Relaxed structures from a DFT study of these cases:
- AlCl3 adsorbed on a full inhibitor layer of (dimethylamino)trimethylsilane (bound by SiMe3(NMe2) + H* → SiC3H9* + C2H7N; 2.8 per nm²) on amorphous SiO2 with 4.1 OH per nm²
- the reaction O-[C3H9Si]* + AlCl3 → O-AlCl2* + [C3H9Si]Cl at a full inhibitor layer of (dimethylamino)trimethylsilane (bound by SiMe3(NMe2) + H* → SiC3H9* + C2H7N; 2.8 per nm²) on amorphous SiO2 with 4.1 OH per nm²
- the reaction O-H* + AlCl3 → O-AlCl2* + HCl at a full inhibitor layer of (dimethylamino)trimethylsilane (bound by SiMe3(NMe2) + H* → SiC3H9* + C2H7N; 2.8 per nm²) on amorphous SiO2 with 4.1 OH per nm²
- AlCl3 adsorbed on a full inhibitor layer of (dimethylamino)trimethylsilane (bound by SiMe3(NMe2) + H* → SiC3H9* + C2H7N; 2.8 per nm²), less one molecule per cell, on amorphous SiO2 with 4.1 OH per nm²
- the reaction O-H* + AlCl3 → O-AlCl2* + HCl at a full inhibitor layer of (dimethylamino)trimethylsilane (bound by SiMe3(NMe2) + H* → SiC3H9* + C2H7N; 2.8 per nm²), less one molecule per cell, on amorphous SiO2 with 4.1 OH per nm²
- the reaction O-[C3H9Si]* + AlCl3 → O-AlCl2* + [C3H9Si]Cl at a full inhibitor layer of (dimethylamino)trimethylsilane (bound by SiMe3(NMe2) + H* → SiC3H9* + C2H7N; 2.8 per nm²), less one molecule per cell, on amorphous SiO2 with 4.1 OH per nm²

They can include metastable forms and reference structures, such as a clean host or a free molecule. Learned potentials proposed many of the starting structures, and made any amorphous part.

A slab (AlC9Cl3H36O60Si32), relaxed in r2SCAN+rVV10 with the first 34 atoms held:
141
Lattice="12.0481 0 0 -0.1842 12.0409 0 0 0 27.5" pbc="T T F"
H 6.495 8.504 6
H 1.397 2.37 6.221
H 5.891 4.253 6.189
H 11.44 11.547 6.235
O 0.269 11.591 6.618
O 0.771 2.226 6.933
O 8.161 3.645 7.092
H 10.633 4.226 7.212
Si 6.606 3.958 7.436
Si 6.571 8.685 7.449
Si 0.771 0.764 7.654
O 7.192 10.182 7.743
H 2.94 4.14 7.884
Si 9.444 3.98 8.027
O 5.941 2.668 8.148
O 7.549 7.546 8.092
O 5.076 8.57 8.086
O 2.237 0.405 8.21
O 6.488 5.182 8.481
O 9.145 0.083 8.704
O 11.695 0.874 8.784
O 9.067 5.368 8.81
O 3.884 10.753 8.875
O 9.703 2.679 8.951
Si 7.654 6.183 8.968
Si 7.948 10.878 9
Si 3.326 0.06 9.347
Si 10.2 1.178 9.301
Si 4.285 9.267 9.312
O 8.806 9.659 9.647
O 2.968 8.441 9.835
O 6.863 11.426 10.101
O 5.329 9.28 10.562
O 2.308 11.819 10.685
Si 3.021 4.31 9.327
O 3.041 5.905 9.464
O 4.47 1.162 9.66
Si 5.355 2.514 9.652
O 4.38 3.744 9.991
O 1.801 3.624 10.14
O 7.305 6.42 10.527
Si 2.846 7.025 10.582
O 6.559 2.629 10.733
O 10.35 1.102 10.907
Si 9.205 9.486 11.219
O 1.397 6.769 11.273
O 11.75 3.285 11.54
O 10.671 10.035 11.547
O 4.123 7.05 11.6
O 9.062 3.199 11.715
Si 1.316 3.332 11.659
O 9.012 7.958 11.698
Si 7.114 11.489 11.722
Si 10.468 2.382 11.91
Si 7.627 2.466 11.928
Si 7.67 7.082 11.939
Si 4.972 8.411 11.921
Si 1.992 0.299 12.126
O 7.931 0.885 12.056
O 8.176 10.355 12.098
O 1.981 1.934 12.178
O 0.304 11.851 12.378
O 6.421 7.978 12.499
O 1.725 4.582 12.643
Si 1.182 6.122 12.758
O 5.918 11.277 12.797
O 4.035 9.279 12.898
Si 11.368 10.675 12.866
O 7.973 5.999 13.109
O 2.741 11.618 13.233
O 10.702 1.917 13.427
O 7.09 2.908 13.387
O 11.742 6.075 13.415
O 0.173 9.429 13.46
O 1.935 7.24 13.678
O 10.309 11.38 13.893
Si 3.367 10.307 13.957
H 4.227 3.263 14.389
H 5.009 4.849 14.397
Si 1.146 8.501 14.376
Si 5.921 11.388 14.444
Si 10.228 0.837 14.541
H 1.342 1.711 14.561
Si 8.289 6.424 14.642
O 9.729 7.141 14.713
O 6.111 0.917 14.825
Si 7.266 2.034 14.755
O 8.68 1.255 14.855
Si 11.238 6.568 14.903
H 6.891 8.166 14.89
O 2.306 9.499 14.874
C 4.46 4.13 15.012
O 4.502 10.824 14.964
O 7.084 10.555 15.172
H 3.515 4.594 15.304
O 7.116 7.312 15.28
O 0.154 7.773 15.433
H 2.67 1.113 15.555
C 1.714 1.639 15.584
O 8.473 5.093 15.623
H 7.794 4.315 15.718
O 11.034 0.977 15.906
H 1.904 2.66 15.924
O 6.961 3.119 15.935
O 11.192 5.376 15.983
H 0.202 10.439 16.127
H 9.455 9.02 16.233
Si 5.429 3.658 16.525
H 9.897 10.705 16.516
Si 0.451 0.82 16.689
Si 7.493 10.423 16.819
H 0.678 5.276 16.864
C 9.259 9.891 16.857
H 4.502 1.388 16.965
Al 9.777 5.073 16.974
C 0.55 11.042 16.965
H 6.196 5.966 17.064
H 1.604 10.815 17.133
H 8.194 0.785 17.309
H 6.481 8.209 17.378
H 5.272 9.503 17.394
C 4.632 2.316 17.523
Cl 1.817 5.274 17.516
H 6.488 0.415 17.622
C 5.826 5.1 17.614
C 6.306 9.25 17.64
C 7.504 0.024 17.675
H 3.641 2.664 17.831
H -0.008 10.709 17.843
Cl 9.584 3.199 17.876
H 9.559 9.639 17.876
H 4.919 5.413 18.137
H 0.388 2.721 18.306
Cl 9.344 6.688 18.253
C 0.435 1.634 18.354
H 5.207 2.108 18.427
H 6.567 4.832 18.372
H 6.418 9.341 18.724
H 7.546 11.909 18.734
H 1.368 1.361 18.859
H 11.657 1.283 18.975

A slab (AlC9Cl2H35O60Si32), relaxed in r2SCAN+rVV10 with the first 34 atoms held:
139
Lattice="12.0481 0 0 -0.1842 12.0409 0 0 0 27.5" pbc="T T F"
H 6.495 8.504 6
H 1.397 2.37 6.221
H 5.891 4.253 6.189
H 11.44 11.547 6.235
O 0.269 11.591 6.618
O 0.771 2.226 6.933
O 8.161 3.645 7.092
H 10.633 4.226 7.212
Si 6.606 3.958 7.436
Si 6.571 8.685 7.449
Si 0.771 0.764 7.654
O 7.192 10.182 7.743
H 2.94 4.14 7.884
Si 9.444 3.98 8.027
O 5.941 2.668 8.148
O 7.549 7.546 8.092
O 5.076 8.57 8.086
O 2.237 0.405 8.21
O 6.488 5.182 8.481
O 9.145 0.083 8.704
O 11.695 0.874 8.784
O 9.067 5.368 8.81
O 3.884 10.753 8.875
O 9.703 2.679 8.951
Si 7.654 6.183 8.968
Si 7.948 10.878 9
Si 3.326 0.06 9.347
Si 10.2 1.178 9.301
Si 4.285 9.267 9.312
O 8.806 9.659 9.647
O 2.968 8.441 9.835
O 6.863 11.426 10.101
O 5.329 9.28 10.562
O 2.308 11.819 10.685
Si 3.019 4.305 9.328
O 3.026 5.9 9.466
Si 5.354 2.516 9.649
O 4.467 1.164 9.661
O 4.384 3.749 9.989
O 1.812 3.597 10.144
O 7.307 6.414 10.528
Si 2.84 7.024 10.581
O 6.562 2.631 10.722
O 10.348 1.105 10.907
Si 9.208 9.486 11.22
O 1.39 6.768 11.27
O 11.753 3.281 11.532
O 4.122 7.045 11.594
O 10.674 10.03 11.559
O 9.058 3.204 11.717
Si 1.319 3.321 11.664
O 9.012 7.959 11.693
Si 7.117 11.492 11.721
Si 10.466 2.388 11.905
Si 7.622 2.47 11.922
Si 7.673 7.08 11.938
Si 4.974 8.404 11.915
O 7.932 0.891 12.048
Si 1.998 0.291 12.133
O 8.18 10.359 12.097
O 1.98 1.928 12.211
O 0.307 11.849 12.381
O 6.422 7.976 12.492
O 1.725 4.579 12.636
Si 1.172 6.117 12.755
O 5.926 11.283 12.803
O 4.041 9.279 12.886
Si 11.369 10.677 12.875
O 7.976 6.008 13.116
O 2.745 11.606 13.245
O 10.698 1.926 13.422
O 7.059 2.913 13.372
O 11.737 6.076 13.417
O 0.188 9.442 13.475
O 1.936 7.228 13.671
O 10.306 11.391 13.893
Si 3.382 10.291 13.963
Si 1.153 8.491 14.375
Si 5.933 11.392 14.45
Si 10.203 0.849 14.526
H 4.169 3.44 14.473
H 5.008 4.995 14.538
Si 8.297 6.463 14.641
Si 7.239 2.044 14.742
O 9.738 7.177 14.7
O 6.089 0.922 14.831
O 8.65 1.26 14.818
H 1.429 2.514 14.884
Si 11.239 6.568 14.913
H 6.927 8.227 14.895
O 2.342 9.451 14.875
O 4.526 10.797 14.966
C 4.453 4.263 15.134
O 7.118 10.582 15.172
O 7.123 7.359 15.268
H 1.173 11.572 15.251
O 0.165 7.773 15.437
H 3.532 4.746 15.471
O 8.457 5.14 15.638
H 7.795 4.361 15.705
O 10.968 1.01 15.91
C 1.211 2.689 15.942
O 6.952 3.132 15.922
H 0.594 3.586 16.014
O 11.157 5.386 15.978
H 9.549 9.067 16.177
C 1.137 11.708 16.331
H 2.161 2.886 16.441
H 10.011 10.741 16.512
Si 5.466 3.686 16.582
Si 0.373 1.212 16.694
H 2.168 11.733 16.692
C 9.357 9.924 16.821
Si 7.587 10.458 16.803
H 0.655 10.826 16.761
H 4.414 1.453 16.925
Al 9.777 5.116 16.985
H 6.305 5.95 17.192
H 8.295 0.819 17.293
H 6.543 8.254 17.356
C 4.664 2.317 17.543
H 5.384 9.586 17.488
H 6.586 0.45 17.587
C 7.602 0.061 17.655
C 5.919 5.076 17.717
C 6.422 9.29 17.662
H 9.64 9.637 17.837
Cl 9.541 3.247 17.9
H 3.741 2.694 17.993
H 5.026 5.396 18.262
Cl 9.339 6.73 18.272
H 5.309 1.993 18.362
C 0.139 1.348 18.532
H 6.661 4.765 18.456
H 6.603 9.341 18.739
H 7.631 11.951 18.718
H 11.388 0.684 18.87
H 11.951 2.353 18.873
H 1.062 1.024 19.021

A slab (AlC9Cl3H36O60Si32), relaxed in r2SCAN+rVV10 with the first 34 atoms held:
141
Lattice="12.0481 0 0 -0.1842 12.0409 0 0 0 27.5" pbc="T T F"
H 6.495 8.504 6
H 1.397 2.37 6.221
H 5.891 4.253 6.189
H 11.44 11.547 6.235
O 0.269 11.591 6.618
O 0.771 2.226 6.933
O 8.161 3.645 7.092
H 10.633 4.226 7.212
Si 6.606 3.958 7.436
Si 6.571 8.685 7.449
Si 0.771 0.764 7.654
O 7.192 10.182 7.743
H 2.94 4.14 7.884
Si 9.444 3.98 8.027
O 5.941 2.668 8.148
O 7.549 7.546 8.092
O 5.076 8.57 8.086
O 2.237 0.405 8.21
O 6.488 5.182 8.481
O 9.145 0.083 8.704
O 11.695 0.874 8.784
O 9.067 5.368 8.81
O 3.884 10.753 8.875
O 9.703 2.679 8.951
Si 7.654 6.183 8.968
Si 7.948 10.878 9
Si 3.326 0.06 9.347
Si 10.2 1.178 9.301
Si 4.285 9.267 9.312
O 8.806 9.659 9.647
O 2.968 8.441 9.835
O 6.863 11.426 10.101
O 5.329 9.28 10.562
O 2.308 11.819 10.685
Si 3.015 4.305 9.326
O 3.05 5.901 9.455
O 4.471 1.159 9.659
Si 5.357 2.513 9.656
O 4.367 3.733 9.993
O 1.783 3.638 10.145
O 7.303 6.447 10.515
Si 2.865 7.022 10.57
O 6.549 2.638 10.747
O 10.346 1.106 10.908
Si 9.179 9.492 11.228
O 1.413 6.773 11.26
O 10.647 10.05 11.545
O 11.738 3.277 11.574
O 4.129 7.045 11.598
O 9.045 3.201 11.745
Si 1.305 3.326 11.662
O 9.01 7.967 11.724
Si 7.097 11.508 11.718
Si 10.445 2.374 11.925
Si 7.679 7.067 11.945
Si 4.99 8.401 11.927
Si 7.601 2.475 11.965
Si 1.985 0.297 12.12
O 7.93 0.896 12.052
O 8.144 10.359 12.101
O 1.983 1.934 12.176
O 0.288 11.867 12.364
O 6.422 7.933 12.519
O 1.716 4.58 12.65
Si 1.188 6.124 12.73
O 5.861 11.335 12.75
O 4.034 9.266 12.897
Si 11.358 10.686 12.851
O 8.03 5.889 13.002
O 2.711 11.602 13.238
O 11.722 6.108 13.339
O 10.669 1.897 13.443
O 7.047 2.914 13.415
O 0.187 9.44 13.422
O 1.916 7.226 13.692
O 10.313 11.358 13.91
Si 3.368 10.3 13.951
Si 1.137 8.515 14.352
Si 5.887 11.446 14.398
Si 10.156 0.808 14.537
H 1.211 1.563 14.467
Si 8.426 5.97 14.558
O 9.697 6.959 14.742
O 6.042 0.958 14.818
O 8.608 1.185 14.816
Si 7.228 2.062 14.813
Si 11.263 6.569 14.838
H 5.047 4.193 14.883
O 2.302 9.489 14.878
H 3.282 4.191 14.984
O 4.496 10.831 14.951
O 7.09 10.621 15.054
O 8.939 4.498 15.201
H 9.92 4.463 15.308
H 4.19 5.653 15.388
O 7.094 6.383 15.357
O 0.102 7.808 15.401
C 1.528 1.756 15.491
C 4.198 4.563 15.454
H 2.57 1.447 15.58
H 1.47 2.84 15.627
O 11.443 5.246 15.794
O 10.922 0.98 15.929
H 9.35 8.895 16.029
O 7.015 3.033 16.051
H 0.255 10.543 16.146
H 7.208 6.758 16.24
H 5.782 8.271 16.17
H 9.747 10.499 16.644
Si 0.353 0.917 16.671
H 11.169 5.375 16.716
Si 7.323 10.172 16.651
H 4.789 1.659 16.764
C 9.091 9.637 16.785
Al 8.059 4.057 16.983
C 0.548 11.164 16.993
C 6.081 8.83 17.058
Si 4.227 4.021 17.223
H 1.608 10.989 17.188
H 5.175 9.281 17.469
H 7.831 0.431 17.556
C 4.32 2.205 17.581
H 3.318 1.806 17.745
H 5.956 11.964 17.67
H 1.91 4.554 17.769
Cl 8.935 5.962 17.793
H 6.463 8.13 17.808
H 9.304 9.208 17.767
C 6.99 11.624 17.76
H -0.02 10.812 17.857
Cl 6 4.862 18.141
H 2.946 5.945 18.107
Cl 9.166 2.726 18.209
H 0.07 2.871 18.192
C 2.875 4.858 18.183
C 0.313 1.813 18.298
H 4.904 2.033 18.488
H 1.292 1.735 18.78
H 7.147 11.335 18.804
H 11.626 1.375 18.975
H 2.887 4.583 19.239

A slab (AlC6Cl2H27O60Si31), relaxed in r2SCAN+rVV10 with the first 34 atoms held:
127
Lattice="12.0481 0 0 -0.1842 12.0409 0 0 0 27.5" pbc="T T F"
H 6.495 8.504 6
H 1.397 2.37 6.221
H 5.891 4.253 6.189
H 11.44 11.547 6.235
O 0.269 11.591 6.618
O 0.771 2.226 6.933
O 8.161 3.645 7.092
H 10.633 4.226 7.212
Si 6.606 3.958 7.436
Si 6.571 8.685 7.449
Si 0.771 0.764 7.654
O 7.192 10.182 7.743
H 2.94 4.14 7.884
Si 9.444 3.98 8.027
O 5.941 2.668 8.148
O 7.549 7.546 8.092
O 5.076 8.57 8.086
O 2.237 0.405 8.21
O 6.488 5.182 8.481
O 9.145 0.083 8.704
O 11.695 0.874 8.784
O 9.067 5.368 8.81
O 3.884 10.753 8.875
O 9.703 2.679 8.951
Si 7.654 6.183 8.968
Si 7.948 10.878 9
Si 3.326 0.06 9.347
Si 10.2 1.178 9.301
Si 4.285 9.267 9.312
O 8.806 9.659 9.647
O 2.968 8.441 9.835
O 6.863 11.426 10.101
O 5.329 9.28 10.562
O 2.308 11.819 10.685
Si 3.007 4.299 9.328
O 3.023 5.895 9.456
O 4.472 1.163 9.663
Si 5.36 2.519 9.664
O 4.369 3.742 9.987
O 1.791 3.615 10.158
O 7.308 6.424 10.526
Si 2.863 7.021 10.57
O 6.53 2.661 10.784
O 10.326 1.083 10.907
Si 9.219 9.484 11.211
O 1.414 6.789 11.268
O 11.719 3.256 11.549
O 10.705 9.995 11.513
O 4.14 7.034 11.581
Si 1.284 3.311 11.668
O 9.012 7.962 11.698
Si 7.113 11.475 11.722
O 9.038 3.176 11.77
Si 10.439 2.348 11.926
Si 7.661 7.1 11.935
Si 4.97 8.408 11.918
Si 7.586 2.468 12
Si 1.999 0.289 12.131
O 7.877 0.885 12.062
O 8.228 10.388 12.091
O 1.957 1.923 12.209
O 0.319 11.812 12.367
O 6.419 7.992 12.489
O 1.66 4.576 12.653
Si 1.164 6.128 12.727
Si 11.403 10.618 12.834
O 5.925 11.19 12.786
O 3.972 9.247 12.867
O 7.964 6.015 13.104
O 2.744 11.606 13.247
O 11.679 6.178 13.294
O 10.707 1.838 13.424
O 0.21 9.361 13.408
O 7.099 2.88 13.489
O 1.929 7.177 13.717
O 10.368 11.276 13.906
Si 3.369 10.282 13.954
Si 1.164 8.474 14.368
Si 5.937 11.327 14.434
Si 10.221 0.734 14.511
Si 8.259 6.394 14.641
O 9.676 7.179 14.695
O 6.087 0.851 14.796
O 8.662 1.054 14.765
Si 7.286 1.928 14.823
Si 11.193 6.643 14.778
O 2.294 9.486 14.89
H 2.008 0.933 15.038
O 4.525 10.738 14.953
O 7.117 10.534 15.174
O 7.031 7.173 15.293
O 0.127 7.765 15.423
H 1.497 2.527 15.591
O 8.583 5.029 15.57
H 9.58 4.921 15.687
O 11.157 5.283 15.712
O 10.99 0.934 15.895
C 1.735 1.511 15.921
O 7.163 2.783 16.151
H 6.687 6.881 16.153
H 9.685 9.553 16.218
H 0.124 10.402 16.253
H 2.624 1.565 16.555
H 11.448 5.309 16.629
Si 0.298 0.761 16.833
Si 7.386 10.268 16.806
H 5.514 8.619 16.854
Al 7.726 4.147 16.969
H 8.818 8.23 17.001
C 8.971 9.309 17.007
C 0.347 10.982 17.15
H 8.655 0.398 17.408
C 5.912 9.378 17.527
H 1.369 10.747 17.453
H 6.9 0.508 17.563
Cl 6.213 5.436 17.732
H 5.102 10.083 17.726
C 7.575 11.89 17.705
H 11.719 10.633 17.933
H 9.428 9.57 17.964
H -0.012 2.728 18.321
Cl 9.343 3.918 18.317
C 0.023 1.644 18.443
H 6.177 8.896 18.472
H 7.652 11.682 18.777
H 11.137 1.336 18.916
H 0.841 1.411 19.13
